Relaxed structures: Fm-3m Au(111) on Im-3m Mo(111)

7 cells of Au(111) on 3 of Mo(111), with [12-3] along [1-21]; the film is strained by +0.3% and +0.3% in the plane and −0.4% along its normal. The learned potential PET-MAD placed the film on the substrate, for up to three pairs of terminations. DFT then relaxed up to 6 Å on each side of the interface, with the rest of the substrate held and the rest of the film rigid, and the same atoms of each slab alone.

The interface (Au35Mo39), relaxed in r2SCAN+rVV10:
74
Lattice="0 7.713 0 -6.6797 -3.8565 0 0 0 35.84" pbc="T T F"
Mo -4.448 -0.006 6.839
Mo -6.674 3.851 6.839
Mo -2.221 3.851 6.839
Mo -6.676 1.283 7.558
Mo -2.222 1.283 7.558
Mo -4.449 5.139 7.558
Mo -6.676 -1.289 8.283
Mo -4.45 2.567 8.283
Mo -2.223 6.424 8.283
Mo -4.45 -0.003 9.277
Mo -6.677 3.853 9.277
Mo -2.224 3.853 9.277
Mo -6.678 1.284 10.173
Mo -2.224 1.284 10.173
Mo -4.451 5.141 10.173
Mo -6.678 -1.287 11.064
Mo -4.452 2.57 11.064
Mo -2.225 6.426 11.064
Mo -4.453 0 12.02
Mo 0 0 12.02
Mo -2.227 3.857 12.02
Mo -6.675 1.282 12.919
Mo -2.231 1.282 12.915
Mo -4.452 5.141 12.923
Mo -4.455 2.551 13.812
Mo -0.008 2.579 13.817
Mo -2.213 6.433 13.815
Mo -6.661 3.862 14.735
Mo -2.236 3.862 14.736
Mo -4.453 -0.025 14.77
Mo -2.203 1.287 15.599
Mo -4.445 5.125 15.588
Mo -0.005 5.138 15.623
Mo -4.444 2.517 16.549
Mo -2.172 6.447 16.548
Mo -0.045 2.59 16.565
Mo -4.454 -0.215 17.302
Mo -6.553 3.904 17.265
Mo -2.327 3.917 17.269
Au -2.402 1.238 18.349
Au -6.505 1.281 18.434
Au -5.749 -1.837 19.172
Au -4.421 3.216 19.246
Au -2.951 5.92 19.195
Au -0.713 -0.295 19.84
Au -1.418 3.341 19.78
Au -5.494 0.205 21.252
Au -4.247 -2.434 21.678
Au -2.745 -0.077 21.686
Au -0.37 1.724 21.84
Au -3.092 2.617 21.803
Au -1.405 5.106 21.798
Au -5.814 2.896 21.863
Au -5.693 -3.004 24.147
Au -3.785 -0.8 24.147
Au -6.647 -0.249 24.147
Au -1.876 1.403 24.147
Au -4.739 1.954 24.147
Au -2.83 4.158 24.147
Au -0.922 6.362 24.147
Au -5.375 -1.354 26.508
Au -0.604 0.299 26.508
Au -3.467 0.85 26.508
Au -6.329 1.401 26.508
Au -1.558 3.053 26.508
Au -4.421 3.604 26.508
Au -2.513 5.808 26.508
Au -2.193 -0.25 28.924
Au -5.056 0.301 28.924
Au -0.285 1.954 28.924
Au -3.147 2.505 28.924
Au -6.01 3.056 28.924
Au -1.239 4.709 28.924
Au -4.102 5.26 28.924

The strained slab of Fm-3m Au(111) alone (Au35), relaxed in r2SCAN+rVV10:
35
Lattice="0 7.713 0 -6.6797 -3.8565 0 0 0 23.04" pbc="T T F"
Au -5.378 -1.463 6.806
Au -0.607 0.19 6.806
Au -3.469 0.74 6.806
Au -6.332 1.292 6.806
Au -1.561 2.944 6.806
Au -4.423 3.495 6.806
Au -2.515 5.699 6.806
Au -2.208 -0.356 9.184
Au -5.071 0.195 9.184
Au -0.299 1.848 9.184
Au -3.162 2.399 9.184
Au -6.025 2.95 9.184
Au -1.254 4.603 9.184
Au -4.116 5.154 9.184
Au -5.729 -3.105 11.527
Au -3.821 -0.901 11.527
Au -1.912 1.303 11.527
Au -4.775 1.853 11.527
Au -0.004 3.506 11.527
Au -2.866 4.057 11.527
Au -0.958 6.261 11.527
Au -5.411 -1.455 13.887
Au -0.64 0.198 13.887
Au -3.503 0.749 13.887
Au -6.365 1.3 13.887
Au -1.594 2.953 13.887
Au -4.457 3.503 13.887
Au -2.549 5.707 13.887
Au -2.229 -0.351 16.303
Au -5.092 0.2 16.303
Au -0.321 1.853 16.303
Au -3.183 2.404 16.303
Au -6.046 2.955 16.303
Au -1.275 4.608 16.303
Au -4.138 5.159 16.303
